Relaxed structures from a DFT study of a free-standing (001) film of 6 cation layers cut from polar orthorhombic (Pca21) HfO2; polar axis c, at +3% biaxial strain, with 1 × (OH⁻ added on the positive face and H⁺ added on the negative face) per 28 Å² cell

They can include metastable forms, forms that only their symmetry keeps from distorting, and reference structures, such as a clean host or a free molecule. Many lattices were held, and may come from another functional. Learned potentials proposed many of the starting structures, and made any amorphous part.

A film (2 H, 12 Hf and 25 O atoms), relaxed in r2SCAN+rVV10:
39
Lattice="5.1651 0 0 0 5.3815 0 0 0 29.5" pbc="T T F"
H 1.47 2.063 6.976
O 2.175 1.404 7.132
O 0.227 3.429 7.768
O 4.508 0.567 8.296
Hf 3.787 2.399 8.391
Hf 1.145 5.195 8.419
O 2.655 3.933 9.258
O 2.227 1.266 9.612
O 4.63 2.139 10.327
O 0.416 4.708 10.314
Hf 3.762 0.215 10.7
Hf 1.364 2.854 10.781
O 2.781 4.128 11.862
O 2.387 1.432 12.016
O 4.763 0.659 12.593
O 0.44 3.346 12.651
Hf 3.829 2.486 13.186
Hf 1.374 5.192 13.177
O 2.795 3.919 14.373
O 2.392 1.224 14.451
O 4.8 1.984 15.033
O 0.391 4.673 15.027
Hf 3.793 0.164 15.624
Hf 1.414 2.861 15.632
O 2.718 4.207 16.833
O 2.433 1.492 16.934
O 4.804 0.65 17.473
O 0.385 3.362 17.483
Hf 1.36 5.175 18.09
Hf 3.92 2.408 18.179
O 2.771 3.871 19.249
O 2.384 1.147 19.388
O 4.856 1.882 20.013
O 0.298 4.548 20.011
Hf 1.545 2.849 20.531
Hf 3.635 5.371 20.576
O 2.63 4.116 21.715
O 2.565 1.488 21.84
H 2.972 2.029 22.524

A film (2 H, 12 Hf and 25 O atoms), relaxed in r2SCAN+rVV10:
39
Lattice="5.1651 0 0 0 5.3815 0 0 0 29.6" pbc="T T F"
H 1.482 2.046 6.995
O 2.188 1.388 7.15
O 0.245 3.409 7.784
O 4.524 0.551 8.291
Hf 3.803 2.38 8.405
Hf 1.156 5.177 8.431
O 2.672 3.916 9.282
O 2.242 1.245 9.629
O 4.646 2.114 10.335
O 0.423 4.689 10.323
Hf 3.766 0.192 10.718
Hf 1.379 2.836 10.792
O 2.785 4.114 11.893
O 2.398 1.419 12.04
O 4.769 0.641 12.593
O 0.446 3.326 12.649
Hf 3.85 2.468 13.205
Hf 1.36 5.17 13.199
O 2.814 3.897 14.414
O 2.379 1.203 14.479
O 4.854 1.914 15.014
O 0.343 4.604 15.008
Hf 3.781 0.162 15.632
Hf 1.438 2.847 15.637
O 2.493 4.431 16.831
O 2.688 1.731 16.911
O 4.837 0.423 17.526
O 0.368 3.126 17.542
Hf 4.017 2.119 18.334
Hf 1.242 4.859 18.277
O 2.762 3.541 19.304
O 2.43 0.824 19.433
O 0.254 4.083 20.126
O 4.942 1.408 20.179
Hf 1.585 2.453 20.619
Hf 3.632 4.997 20.657
O 2.651 3.722 21.797
O 2.582 1.086 21.928
H 3.004 1.626 22.605

A film (2 H, 12 Hf and 25 O atoms), relaxed in r2SCAN+rVV10:
39
Lattice="5.1651 0 0 0 5.3815 0 0 0 29.5" pbc="T T F"
H 1.472 2.084 6.996
O 2.176 1.425 7.154
O 0.225 3.453 7.788
O 4.507 0.588 8.331
Hf 3.787 2.422 8.415
Hf 1.146 5.217 8.444
O 2.655 3.954 9.281
O 2.227 1.289 9.635
O 0.42 4.729 10.34
O 4.631 2.165 10.352
Hf 3.766 0.239 10.723
Hf 1.367 2.876 10.808
O 2.786 4.151 11.886
O 2.392 1.455 12.038
O 4.771 0.683 12.614
O 0.447 3.368 12.68
Hf 3.834 2.507 13.21
Hf 1.38 5.215 13.202
O 2.803 3.942 14.401
O 2.401 1.244 14.47
O 4.807 2.003 15.056
O 0.4 4.699 15.056
Hf 3.797 0.185 15.652
Hf 1.418 2.882 15.654
O 2.442 1.511 16.942
O 2.734 4.219 16.868
O 4.807 0.676 17.507
O 0.39 3.382 17.504
Hf 1.359 5.189 18.118
Hf 3.908 2.439 18.196
O 2.772 3.892 19.287
O 2.398 1.191 19.384
O 0.305 4.563 20.027
O 4.837 1.907 20.066
Hf 3.632 0.032 20.572
Hf 1.545 2.886 20.595
O 2.595 4.188 21.739
O 2.488 1.443 21.885
H 2.069 0.834 22.504
